Relaxed crystal structures

LiLa2ReO6 (P21/c), relaxed in r2SCAN:
{"group": "P2_1/c", "cell": {"a": 5.603, "b": 5.716, "c": 9.555, "beta": 125.2}, "sites": [["Li", "2a", 0, 0, 0], ["La", "4e", 0.2337, 0.0509, 0.747], ["Re", "2d", 0.5, 0, 0.5], ["O", "4e", 0.1651, 0.1994, 0.454], ["O", "4e", 0.2638, 0.7224, 0.4551], ["O", "4e", 0.3449, 0.0192, 0.259]]}

LiOsMoO6 (P42nm), relaxed in r2SCAN:
{"group": "P4_2nm", "cell": {"a": 4.695, "c": 8.852}, "sites": [["Li", "2a", 0, 0, 0], ["Os", "2a", 0, 0, 0.3261], ["Mo", "2a", 0, 0, 0.671], ["O", "4c", 0.318, 0.318, 0.9974], ["O", "4c", 0.2904, 0.2904, 0.3134], ["O", "4c", 0.2906, 0.2906, 0.6791]]}

LiOsMoO6 (P-421m), relaxed in r2SCAN:
{"group": "P-42_1m", "cell": {"a": 4.574, "c": 9.295}, "sites": [["Os", "2c", 0, 0.5, 0.0809], ["Li", "2c", 0, 0.5, 0.412], ["Mo", "2c", 0, 0.5, 0.7239], ["O", "4e", 0.3025, 0.8025, 0.077], ["O", "4e", 0.2964, 0.7964, 0.3963], ["O", "4e", 0.2887, 0.7887, 0.7728]]}
